Relaxed crystal structures

Ca16Mg7ReBi16 (P1), relaxed in r2SCAN+rVV10:
{"group": "P1", "cell": {"a": 11.286, "b": 11.776, "c": 11.732, "alpha": 78.48, "beta": 62.88, "gamma": 62.74}, "sites": [["Ca", "1a", 0.4885, 0.7319, 0.7336], ["Ca", "1a", 0.5057, 0.0225, 0.5211], ["Ca", "1a", 0.401, 0.4412, 0.7568], ["Ca", "1a", 0.5991, 0.9838, 0.8153], ["Ca", "1a", 0.491, 0.2331, 0.2361], ["Ca", "1a", 0.5125, 0.5125, 0.0163], ["Ca", "1a", 0.4042, 0.9412, 0.2602], ["Ca", "1a", 0.5958, 0.4906, 0.309], ["Ca", "1a", 0.9895, 0.484, 0.4865], ["Ca", "1a", 0.0096, 0.7654, 0.2684], ["Ca", "1a", 0.894, 0.1957, 0.5123], ["Ca", "1a", 0.1025, 0.7372, 0.5557], ["Ca", "1a", 0.9883, 0.9811, 0.9821], ["Ca", "1a", 0.0196, 0.2668, 0.7647], ["Ca", "1a", 0.9037, 0.6868, 0.0108], ["Ca", "1a", 0.1007, 0.233, 0.0654], ["Re", "1a", 0.2943, 0.36, 0.5242], ["Mg", "1a", 0.7037, 0.2141, 0.8854], ["Mg", "1a", 0.2987, 0.8606, 0.0377], ["Mg", "1a", 0.7001, 0.7163, 0.3878], ["Mg", "1a", 0.8023, 0.1119, 0.2837], ["Mg", "1a", 0.1999, 0.9653, 0.6373], ["Mg", "1a", 0.7986, 0.6142, 0.7854], ["Mg", "1a", 0.1996, 0.4637, 0.1361], ["Bi", "1a", 0.4128, 0.2282, 0.0045], ["Bi", "1a", 0.58, 0.2518, 0.5174], ["Bi", "1a", 0.2839, 0.0329, 0.8195], ["Bi", "1a", 0.7173, 0.4338, 0.715], ["Bi", "1a", 0.4111, 0.7302, 0.5043], ["Bi", "1a", 0.5893, 0.7399, 0.0259], ["Bi", "1a", 0.2839, 0.5346, 0.3161], ["Bi", "1a", 0.7171, 0.9339, 0.2151], ["Bi", "1a", 0.9113, 0.9779, 0.7521], ["Bi", "1a", 0.0898, 0.9908, 0.2778], ["Bi", "1a", 0.7818, 0.7873, 0.5672], ["Bi", "1a", 0.2153, 0.1858, 0.4629], ["Bi", "1a", 0.9099, 0.4774, 0.257], ["Bi", "1a", 0.0955, 0.495, 0.7608], ["Bi", "1a", 0.7873, 0.2843, 0.0646], ["Bi", "1a", 0.2164, 0.6825, 0.9654]]}

Ca16Mg7WBi16 (P1), relaxed in r2SCAN+rVV10:
{"group": "P1", "cell": {"a": 11.333, "b": 11.74, "c": 11.694, "alpha": 77.49, "beta": 62.7, "gamma": 62.56}, "sites": [["Ca", "1a", 0.4885, 0.7319, 0.7336], ["Ca", "1a", 0.5071, 0.0192, 0.5152], ["Ca", "1a", 0.4005, 0.446, 0.7479], ["Ca", "1a", 0.5989, 0.9842, 0.8109], ["Ca", "1a", 0.4923, 0.2309, 0.2364], ["Ca", "1a", 0.5112, 0.5081, 0.0142], ["Ca", "1a", 0.4045, 0.9438, 0.2548], ["Ca", "1a", 0.5973, 0.494, 0.3006], ["Ca", "1a", 0.9901, 0.4823, 0.4876], ["Ca", "1a", 0.0093, 0.7603, 0.2662], ["Ca", "1a", 0.8958, 0.1977, 0.5068], ["Ca", "1a", 0.1011, 0.7418, 0.5491], ["Ca", "1a", 0.9902, 0.9803, 0.9815], ["Ca", "1a", 0.0158, 0.2659, 0.7612], ["Ca", "1a", 0.9036, 0.6895, 0.0066], ["Ca", "1a", 0.1009, 0.2332, 0.0608], ["W", "1a", 0.2955, 0.3529, 0.5312], ["Mg", "1a", 0.7032, 0.2102, 0.8848], ["Mg", "1a", 0.2993, 0.8583, 0.0374], ["Mg", "1a", 0.6998, 0.7121, 0.3882], ["Mg", "1a", 0.8038, 0.1068, 0.2842], ["Mg", "1a", 0.2, 0.9631, 0.6354], ["Mg", "1a", 0.7971, 0.6103, 0.7876], ["Mg", "1a", 0.1998, 0.4583, 0.1367], ["Bi", "1a", 0.4132, 0.2243, 0.0039], ["Bi", "1a", 0.5846, 0.249, 0.516], ["Bi", "1a", 0.284, 0.0335, 0.8156], ["Bi", "1a", 0.716, 0.433, 0.7132], ["Bi", "1a", 0.4109, 0.7267, 0.505], ["Bi", "1a", 0.5881, 0.7352, 0.0281], ["Bi", "1a", 0.2837, 0.5273, 0.3183], ["Bi", "1a", 0.7183, 0.9315, 0.2124], ["Bi", "1a", 0.9117, 0.974, 0.7529], ["Bi", "1a", 0.0908, 0.9849, 0.2783], ["Bi", "1a", 0.7815, 0.7862, 0.5661], ["Bi", "1a", 0.2147, 0.1842, 0.4584], ["Bi", "1a", 0.9099, 0.4739, 0.2572], ["Bi", "1a", 0.0929, 0.4955, 0.7632], ["Bi", "1a", 0.788, 0.2825, 0.0627], ["Bi", "1a", 0.2169, 0.6809, 0.965]]}

Ca16Mg7FeBi16 (P1), relaxed in r2SCAN+rVV10:
{"group": "P1", "cell": {"a": 11.289, "b": 11.757, "c": 11.697, "alpha": 78.23, "beta": 62.93, "gamma": 62.74}, "sites": [["Ca", "1a", 0.4885, 0.7319, 0.7336], ["Ca", "1a", 0.5082, 0.0218, 0.5193], ["Ca", "1a", 0.4012, 0.4411, 0.7557], ["Ca", "1a", 0.6, 0.9815, 0.8173], ["Ca", "1a", 0.4916, 0.2325, 0.2404], ["Ca", "1a", 0.5127, 0.5101, 0.0158], ["Ca", "1a", 0.4027, 0.9456, 0.2606], ["Ca", "1a", 0.6004, 0.4969, 0.2991], ["Ca", "1a", 0.9928, 0.4823, 0.49], ["Ca", "1a", 0.0091, 0.7622, 0.2674], ["Ca", "1a", 0.8955, 0.198, 0.5094], ["Ca", "1a", 0.0995, 0.7471, 0.5491], ["Ca", "1a", 0.9899, 0.9804, 0.9823], ["Ca", "1a", 0.0183, 0.2676, 0.7647], ["Ca", "1a", 0.9074, 0.685, 0.0067], ["Ca", "1a", 0.1015, 0.231, 0.0669], ["Fe", "1a", 0.2975, 0.3651, 0.5213], ["Mg", "1a", 0.7043, 0.2129, 0.8861], ["Mg", "1a", 0.2999, 0.8587, 0.0387], ["Mg", "1a", 0.6996, 0.7154, 0.3886], ["Mg", "1a", 0.803, 0.1095, 0.2851], ["Mg", "1a", 0.2008, 0.9664, 0.6357], ["Mg", "1a", 0.7984, 0.6128, 0.7874], ["Mg", "1a", 0.2016, 0.4612, 0.1378], ["Bi", "1a", 0.4139, 0.2262, 0.0062], ["Bi", "1a", 0.5776, 0.257, 0.5107], ["Bi", "1a", 0.285, 0.033, 0.8193], ["Bi", "1a", 0.7165, 0.4339, 0.7146], ["Bi", "1a", 0.4108, 0.7292, 0.5046], ["Bi", "1a", 0.5895, 0.7371, 0.0295], ["Bi", "1a", 0.285, 0.533, 0.317], ["Bi", "1a", 0.7186, 0.9325, 0.2133], ["Bi", "1a", 0.9117, 0.9779, 0.7525], ["Bi", "1a", 0.0903, 0.9869, 0.2794], ["Bi", "1a", 0.7809, 0.7872, 0.5677], ["Bi", "1a", 0.2165, 0.1864, 0.4645], ["Bi", "1a", 0.9123, 0.4762, 0.2586], ["Bi", "1a", 0.0974, 0.4973, 0.751], ["Bi", "1a", 0.7891, 0.2829, 0.0641], ["Bi", "1a", 0.2177, 0.6811, 0.965]]}

Ca2MgBi2 (Cmc21), relaxed in HSEsol:
{"group": "Cmc2_1", "cell": {"a": 4.71, "b": 17.564, "c": 7.402}, "sites": [["Ca", "4a", 0, 0.023, 0], ["Ca", "4a", 0, 0.1983, 0.3202], ["Mg", "4a", 0, 0.4008, 0.1705], ["Bi", "4a", 0, 0.1781, 0.7765], ["Bi", "4a", 0, 0.433, 0.78]]}

Ca16Mg7MnBi16 (P1), relaxed in r2SCAN+rVV10:
{"group": "P1", "cell": {"a": 11.295, "b": 11.766, "c": 11.745, "alpha": 78.42, "beta": 62.85, "gamma": 62.78}, "sites": [["Ca", "1a", 0.4885, 0.7319, 0.7336], ["Ca", "1a", 0.5106, 0.0186, 0.5195], ["Ca", "1a", 0.4012, 0.4395, 0.7604], ["Ca", "1a", 0.6, 0.9853, 0.8133], ["Ca", "1a", 0.4914, 0.2328, 0.2365], ["Ca", "1a", 0.512, 0.5144, 0.018], ["Ca", "1a", 0.4024, 0.9441, 0.2613], ["Ca", "1a", 0.5985, 0.4917, 0.307], ["Ca", "1a", 0.9901, 0.4835, 0.487], ["Ca", "1a", 0.0116, 0.7648, 0.2682], ["Ca", "1a", 0.8983, 0.195, 0.5111], ["Ca", "1a", 0.1009, 0.7408, 0.5554], ["Ca", "1a", 0.9894, 0.981, 0.9826], ["Ca", "1a", 0.0149, 0.2671, 0.7677], ["Ca", "1a", 0.9043, 0.6868, 0.0113], ["Ca", "1a", 0.1008, 0.2345, 0.0635], ["Mn", "1a", 0.2985, 0.3633, 0.5303], ["Mg", "1a", 0.7025, 0.2145, 0.8867], ["Mg", "1a", 0.2999, 0.8616, 0.037], ["Mg", "1a", 0.701, 0.7155, 0.3874], ["Mg", "1a", 0.8022, 0.112, 0.2849], ["Mg", "1a", 0.201, 0.9664, 0.6364], ["Mg", "1a", 0.7989, 0.6142, 0.7864], ["Mg", "1a", 0.2013, 0.4635, 0.1381], ["Bi", "1a", 0.4128, 0.2269, 0.0067], ["Bi", "1a", 0.584, 0.2505, 0.5176], ["Bi", "1a", 0.2845, 0.0338, 0.8182], ["Bi", "1a", 0.7166, 0.4342, 0.7159], ["Bi", "1a", 0.4114, 0.7302, 0.5042], ["Bi", "1a", 0.5896, 0.742, 0.0259], ["Bi", "1a", 0.2844, 0.5334, 0.3175], ["Bi", "1a", 0.7183, 0.9335, 0.215], ["Bi", "1a", 0.9118, 0.9789, 0.753], ["Bi", "1a", 0.0903, 0.9916, 0.2761], ["Bi", "1a", 0.7828, 0.7861, 0.5673], ["Bi", "1a", 0.2172, 0.1864, 0.4661], ["Bi", "1a", 0.9116, 0.4767, 0.2577], ["Bi", "1a", 0.0933, 0.4963, 0.7629], ["Bi", "1a", 0.7866, 0.2842, 0.0656], ["Bi", "1a", 0.2173, 0.6825, 0.9655]]}

Ca16Mg7CrBi16 (P1), relaxed in r2SCAN+rVV10:
{"group": "P1", "cell": {"a": 11.323, "b": 11.731, "c": 11.686, "alpha": 77.69, "beta": 62.86, "gamma": 62.72}, "sites": [["Ca", "1a", 0.4885, 0.7319, 0.7336], ["Ca", "1a", 0.5081, 0.018, 0.5156], ["Ca", "1a", 0.4, 0.4438, 0.7496], ["Ca", "1a", 0.5991, 0.9861, 0.8089], ["Ca", "1a", 0.4921, 0.232, 0.237], ["Ca", "1a", 0.511, 0.5092, 0.0138], ["Ca", "1a", 0.4021, 0.9462, 0.255], ["Ca", "1a", 0.5985, 0.494, 0.2999], ["Ca", "1a", 0.9909, 0.4828, 0.488], ["Ca", "1a", 0.0089, 0.7606, 0.2652], ["Ca", "1a", 0.8977, 0.198, 0.5043], ["Ca", "1a", 0.0997, 0.7434, 0.5491], ["Ca", "1a", 0.9904, 0.9805, 0.9821], ["Ca", "1a", 0.0147, 0.2652, 0.7626], ["Ca", "1a", 0.9036, 0.6893, 0.0053], ["Ca", "1a", 0.1006, 0.2353, 0.0588], ["Cr", "1a", 0.2969, 0.3571, 0.5296], ["Mg", "1a", 0.7027, 0.2112, 0.8846], ["Mg", "1a", 0.2994, 0.8581, 0.0367], ["Mg", "1a", 0.6994, 0.7127, 0.3872], ["Mg", "1a", 0.8027, 0.1081, 0.2846], ["Mg", "1a", 0.2003, 0.9642, 0.6344], ["Mg", "1a", 0.7977, 0.6112, 0.7872], ["Mg", "1a", 0.2006, 0.459, 0.1377], ["Bi", "1a", 0.4131, 0.2249, 0.0043], ["Bi", "1a", 0.5852, 0.2489, 0.5137], ["Bi", "1a", 0.2841, 0.0334, 0.8156], ["Bi", "1a", 0.7158, 0.4335, 0.7124], ["Bi", "1a", 0.4104, 0.7275, 0.5042], ["Bi", "1a", 0.5877, 0.7374, 0.0267], ["Bi", "1a", 0.2839, 0.5309, 0.3155], ["Bi", "1a", 0.7176, 0.9323, 0.2115], ["Bi", "1a", 0.9119, 0.9759, 0.7523], ["Bi", "1a", 0.0903, 0.9861, 0.2756], ["Bi", "1a", 0.7814, 0.7863, 0.5652], ["Bi", "1a", 0.2153, 0.185, 0.4594], ["Bi", "1a", 0.9108, 0.4748, 0.257], ["Bi", "1a", 0.0912, 0.4963, 0.7612], ["Bi", "1a", 0.7873, 0.2831, 0.0623], ["Bi", "1a", 0.2168, 0.6806, 0.9636]]}

Ca16Mg7MoBi16 (P1), relaxed in r2SCAN+rVV10:
{"group": "P1", "cell": {"a": 11.344, "b": 11.737, "c": 11.695, "alpha": 77.4, "beta": 62.72, "gamma": 62.59}, "sites": [["Ca", "1a", 0.4885, 0.7319, 0.7336], ["Ca", "1a", 0.5083, 0.0176, 0.5145], ["Ca", "1a", 0.4001, 0.4457, 0.7483], ["Ca", "1a", 0.5989, 0.9859, 0.8086], ["Ca", "1a", 0.4926, 0.2303, 0.2355], ["Ca", "1a", 0.511, 0.5085, 0.014], ["Ca", "1a", 0.4033, 0.9441, 0.2544], ["Ca", "1a", 0.5985, 0.493, 0.3006], ["Ca", "1a", 0.9892, 0.4823, 0.4876], ["Ca", "1a", 0.009, 0.7602, 0.2657], ["Ca", "1a", 0.8978, 0.1965, 0.5054], ["Ca", "1a", 0.0998, 0.7422, 0.55], ["Ca", "1a", 0.9904, 0.9806, 0.9821], ["Ca", "1a", 0.0139, 0.2656, 0.762], ["Ca", "1a", 0.9024, 0.6911, 0.0062], ["Ca", "1a", 0.1004, 0.2351, 0.0586], ["Mo", "1a", 0.296, 0.3526, 0.5324], ["Mg", "1a", 0.7025, 0.2103, 0.8847], ["Mg", "1a", 0.2994, 0.8584, 0.0366], ["Mg", "1a", 0.6994, 0.7118, 0.3878], ["Mg", "1a", 0.8034, 0.1071, 0.2846], ["Mg", "1a", 0.2, 0.963, 0.635], ["Mg", "1a", 0.7971, 0.6104, 0.7878], ["Mg", "1a", 0.2, 0.4583, 0.137], ["Bi", "1a", 0.4128, 0.2243, 0.0039], ["Bi", "1a", 0.5877, 0.2469, 0.5161], ["Bi", "1a", 0.284, 0.034, 0.8145], ["Bi", "1a", 0.7156, 0.4331, 0.7128], ["Bi", "1a", 0.4106, 0.7263, 0.5049], ["Bi", "1a", 0.5875, 0.7362, 0.0272], ["Bi", "1a", 0.2838, 0.5279, 0.3178], ["Bi", "1a", 0.7179, 0.9316, 0.2121], ["Bi", "1a", 0.9117, 0.9741, 0.7536], ["Bi", "1a", 0.0908, 0.9851, 0.2762], ["Bi", "1a", 0.7816, 0.7858, 0.5655], ["Bi", "1a", 0.2145, 0.1834, 0.4577], ["Bi", "1a", 0.9103, 0.4742, 0.2569], ["Bi", "1a", 0.0901, 0.4963, 0.7658], ["Bi", "1a", 0.7872, 0.2826, 0.0626], ["Bi", "1a", 0.2169, 0.6808, 0.9647]]}

Ca16Mg7TiBi16 (P1), relaxed in r2SCAN+rVV10:
{"group": "P1", "cell": {"a": 11.33, "b": 11.761, "c": 11.762, "alpha": 77.93, "beta": 62.63, "gamma": 62.63}, "sites": [["Ca", "1a", 0.4885, 0.7319, 0.7336], ["Ca", "1a", 0.509, 0.0195, 0.5173], ["Ca", "1a", 0.4012, 0.4433, 0.7582], ["Ca", "1a", 0.5997, 0.9859, 0.809], ["Ca", "1a", 0.4911, 0.2281, 0.231], ["Ca", "1a", 0.5097, 0.5133, 0.018], ["Ca", "1a", 0.4003, 0.9404, 0.2618], ["Ca", "1a", 0.5981, 0.4906, 0.3049], ["Ca", "1a", 0.9852, 0.4812, 0.4845], ["Ca", "1a", 0.0118, 0.762, 0.2667], ["Ca", "1a", 0.9009, 0.1894, 0.511], ["Ca", "1a", 0.0994, 0.7399, 0.5538], ["Ca", "1a", 0.9892, 0.9812, 0.9832], ["Ca", "1a", 0.0148, 0.267, 0.7646], ["Ca", "1a", 0.9015, 0.6914, 0.0089], ["Ca", "1a", 0.0987, 0.2362, 0.0601], ["Ti", "1a", 0.2993, 0.3569, 0.5378], ["Mg", "1a", 0.7023, 0.2121, 0.8852], ["Mg", "1a", 0.2997, 0.8614, 0.0357], ["Mg", "1a", 0.6988, 0.714, 0.3875], ["Mg", "1a", 0.801, 0.1104, 0.2846], ["Mg", "1a", 0.2001, 0.9638, 0.6358], ["Mg", "1a", 0.7977, 0.6123, 0.7864], ["Mg", "1a", 0.2001, 0.4618, 0.1366], ["Bi", "1a", 0.4115, 0.2265, 0.0031], ["Bi", "1a", 0.5897, 0.2469, 0.5192], ["Bi", "1a", 0.2837, 0.0343, 0.8158], ["Bi", "1a", 0.7162, 0.4328, 0.7153], ["Bi", "1a", 0.4104, 0.7251, 0.5069], ["Bi", "1a", 0.5881, 0.7407, 0.0251], ["Bi", "1a", 0.2835, 0.5281, 0.3197], ["Bi", "1a", 0.7169, 0.9324, 0.215], ["Bi", "1a", 0.9115, 0.9736, 0.7563], ["Bi", "1a", 0.0893, 0.9897, 0.2742], ["Bi", "1a", 0.7826, 0.7842, 0.5655], ["Bi", "1a", 0.2162, 0.1837, 0.4637], ["Bi", "1a", 0.9101, 0.4768, 0.255], ["Bi", "1a", 0.0893, 0.4974, 0.7687], ["Bi", "1a", 0.7845, 0.2832, 0.0646], ["Bi", "1a", 0.2167, 0.6826, 0.9651]]}

Ca16Mg7CuBi16 (P1), relaxed in r2SCAN+rVV10:
{"group": "P1", "cell": {"a": 11.295, "b": 11.716, "c": 11.627, "alpha": 77.64, "beta": 62.95, "gamma": 62.67}, "sites": [["Ca", "1a", 0.4885, 0.7319, 0.7336], ["Ca", "1a", 0.5021, 0.0195, 0.5162], ["Ca", "1a", 0.3984, 0.445, 0.7459], ["Ca", "1a", 0.5965, 0.9895, 0.8051], ["Ca", "1a", 0.4867, 0.2362, 0.2438], ["Ca", "1a", 0.509, 0.5089, 0.0134], ["Ca", "1a", 0.4004, 0.9495, 0.2524], ["Ca", "1a", 0.5962, 0.4942, 0.2992], ["Ca", "1a", 0.9963, 0.4814, 0.4883], ["Ca", "1a", 0.0074, 0.76, 0.2641], ["Ca", "1a", 0.8911, 0.2021, 0.5026], ["Ca", "1a", 0.0989, 0.7421, 0.5476], ["Ca", "1a", 0.9883, 0.9813, 0.9832], ["Ca", "1a", 0.0164, 0.2631, 0.7595], ["Ca", "1a", 0.9058, 0.6888, -0.0015], ["Ca", "1a", 0.0989, 0.2387, 0.0548], ["Cu", "1a", 0.2915, 0.3559, 0.5197], ["Mg", "1a", 0.7014, 0.2105, 0.8852], ["Mg", "1a", 0.2976, 0.8566, 0.0375], ["Mg", "1a", 0.6978, 0.7127, 0.3867], ["Mg", "1a", 0.798, 0.1085, 0.2869], ["Mg", "1a", 0.1976, 0.9631, 0.6336], ["Mg", "1a", 0.7994, 0.6091, 0.7859], ["Mg", "1a", 0.1996, 0.4594, 0.1382], ["Bi", "1a", 0.4116, 0.2248, 0.0056], ["Bi", "1a", 0.5709, 0.2527, 0.5123], ["Bi", "1a", 0.2822, 0.0324, 0.8159], ["Bi", "1a", 0.7147, 0.4337, 0.7106], ["Bi", "1a", 0.4092, 0.7266, 0.5035], ["Bi", "1a", 0.5875, 0.7378, 0.0244], ["Bi", "1a", 0.283, 0.5333, 0.3147], ["Bi", "1a", 0.7151, 0.9332, 0.2098], ["Bi", "1a", 0.9093, 0.9749, 0.7522], ["Bi", "1a", 0.0873, 0.9881, 0.2749], ["Bi", "1a", 0.7798, 0.7868, 0.5637], ["Bi", "1a", 0.2127, 0.1848, 0.4596], ["Bi", "1a", 0.9097, 0.4753, 0.2564], ["Bi", "1a", 0.0975, 0.4898, 0.7497], ["Bi", "1a", 0.7857, 0.2836, 0.0613], ["Bi", "1a", 0.2153, 0.6809, 0.9608]]}
